Relaxed surfaces of MoWB2 (I41md)

Miller indices refer to the conventional cell with roughly a = 3.1 Å, c = 16.9 Å. A slab's termination, or an adsorbate's site, needn't be the most stable one. Unless it was free, the lattice is the bulk crystal's, which may come from another functional.

A (001) slab (8 B, 4 Mo and 4 W atoms), relaxed in r2SCAN with the first 8 atoms held:
16
Lattice="3.1218 0 0 0 3.1218 0 0 0 30.627" pbc="T T F"
B 0 1.561 11.602
Mo 1.561 0 12.305
W 0 1.561 14.103
B 1.561 0 14.792
B 1.561 1.561 15.835
Mo 0 0 16.538
W 1.561 1.561 18.335
B 0 0 19.025
B 0 0 7.61
Mo 1.561 1.561 8.036
W 0 0 9.878
B 1.561 1.561 10.544
B 1.561 0 20.09
Mo 0 1.561 20.755
W 1.561 0 22.602
B 0 1.561 23.026

A (112) slab (20 B, 10 Mo and 10 W atoms), relaxed in r2SCAN with the first 16 atoms held:
40
Lattice="4.4149 0 0 0 8.7477 0 0 0 24.0891" pbc="T T F"
W 2.207 1.807 10.137
W 1.104 6.18 10.137
B 0 2.474 10.311
B 3.311 6.848 10.311
B 3.311 3.204 11.642
B 0 7.577 11.642
Mo 1.104 3.884 11.819
Mo 2.207 8.258 11.819
W 0 1.25 12.273
W 3.311 5.623 12.273
B 2.207 1.917 12.447
B 1.104 6.291 12.447
B 1.104 2.647 13.778
B 2.207 7.02 13.778
Mo 3.311 3.327 13.955
Mo 0 7.701 13.955
B 0.013 0.015 7.431
B 3.298 4.389 7.431
Mo 2.214 0.622 7.741
B 2.24 3.007 7.743
Mo 1.097 4.996 7.741
B 1.071 7.381 7.743
W 0.004 2.356 8.051
W 3.307 6.73 8.051
B 1.093 3.755 9.53
B 2.218 8.128 9.53
Mo 0.029 0.066 9.749
Mo 3.282 4.44 9.749
W 2.235 0.684 14.349
W 1.076 5.058 14.349
B 0.018 1.362 14.548
B 3.294 5.735 14.548
Mo 1.093 2.753 16.057
Mo 2.218 7.127 16.057
W 0.004 0.12 16.343
W 3.307 4.494 16.343
B 3.274 2.109 16.396
B 0.037 6.483 16.396
B 2.227 0.714 16.68
B 1.084 5.088 16.68

A (110) slab (20 B, 10 Mo and 10 W atoms), relaxed in r2SCAN:
40
Lattice="4.4149 0 0 -2.2075 8.4646 0 0 0 24.6736" pbc="T T F"
B 1.082 4.823 7.398
B -1.078 7.869 7.369
Mo -1.104 5.502 7.551
W 1.098 7.202 7.566
B 2.168 0.691 7.986
B 0.022 3.575 8.076
Mo -0.02 1.182 8.493
W 2.21 3.038 8.502
B -1.094 4.746 9.614
Mo 1.083 5.489 9.633
W -1.081 7.208 9.624
B 1.104 7.935 9.635
B 0.003 0.531 10.636
B 2.208 3.696 10.644
Mo 2.203 1.217 10.662
W 0.009 3.016 10.655
B 1.108 4.75 11.813
Mo -1.104 5.466 11.805
W 1.114 7.233 11.808
B -1.102 7.939 11.817
B 2.212 0.517 12.86
Mo 0 1.234 12.868
W 2.218 3.001 12.865
B 0.002 3.706 12.857
B -1.101 4.764 14.038
Mo 1.1 5.45 14.011
W -1.095 7.248 14.019
B 1.104 7.928 14.03
Mo 2.187 1.257 15.041
W 0.023 2.976 15.05
B 2.208 3.703 15.039
B 0.01 0.514 15.059
Mo -1.124 5.414 16.18
W 1.106 7.27 16.171
B -1.082 7.807 16.597
B 1.064 4.924 16.687
Mo -0.001 1.27 17.123
W 2.202 2.97 17.108
B 2.186 0.591 17.276
B 0.025 3.636 17.305

A (105) slab (20 B, 10 Mo and 10 W atoms), relaxed in r2SCAN with the first 16 atoms held:
40
Lattice="3.1218 0 0 -1.5609 11.5135 0 0 0 25.7745" pbc="T T F"
Mo 1.561 1.893 10.848
W 0 4.273 10.919
B 0 6.604 10.945
B 0 0.318 11.519
B 1.561 10.007 11.96
B 1.561 3.721 12.534
Mo 1.561 6.063 12.57
W 0 8.442 12.64
Mo 0 11.29 13.143
W 0 2.156 13.214
B 0 4.488 13.24
B 1.561 9.715 13.814
B 1.561 7.891 14.255
B 1.561 1.605 14.829
Mo 1.561 3.946 14.865
W 0 6.326 14.936
B 0 2.694 7.581
B 1.561 7.955 7.986
W 1.561 1.151 8.123
B 0 8.622 8.121
Mo 1.561 10.236 8.12
Mo 1.561 3.973 8.581
W 0 6.399 8.662
B 0 2.448 9.301
B 0 0.596 9.683
B 1.561 5.867 10.232
Mo 1.561 8.209 10.306
W 0 10.535 10.32
Mo 0 9.2 15.447
W 0 0.015 15.492
B 0 2.35 15.551
B 1.561 7.628 16.102
B 1.561 5.788 16.483
Mo 1.561 1.827 17.122
W 0 4.253 17.185
Mo 0 7.076 17.663
W 1.561 9.516 17.655
B 0 11.117 17.734
B 0 0.255 17.807
B 1.561 5.497 18.192
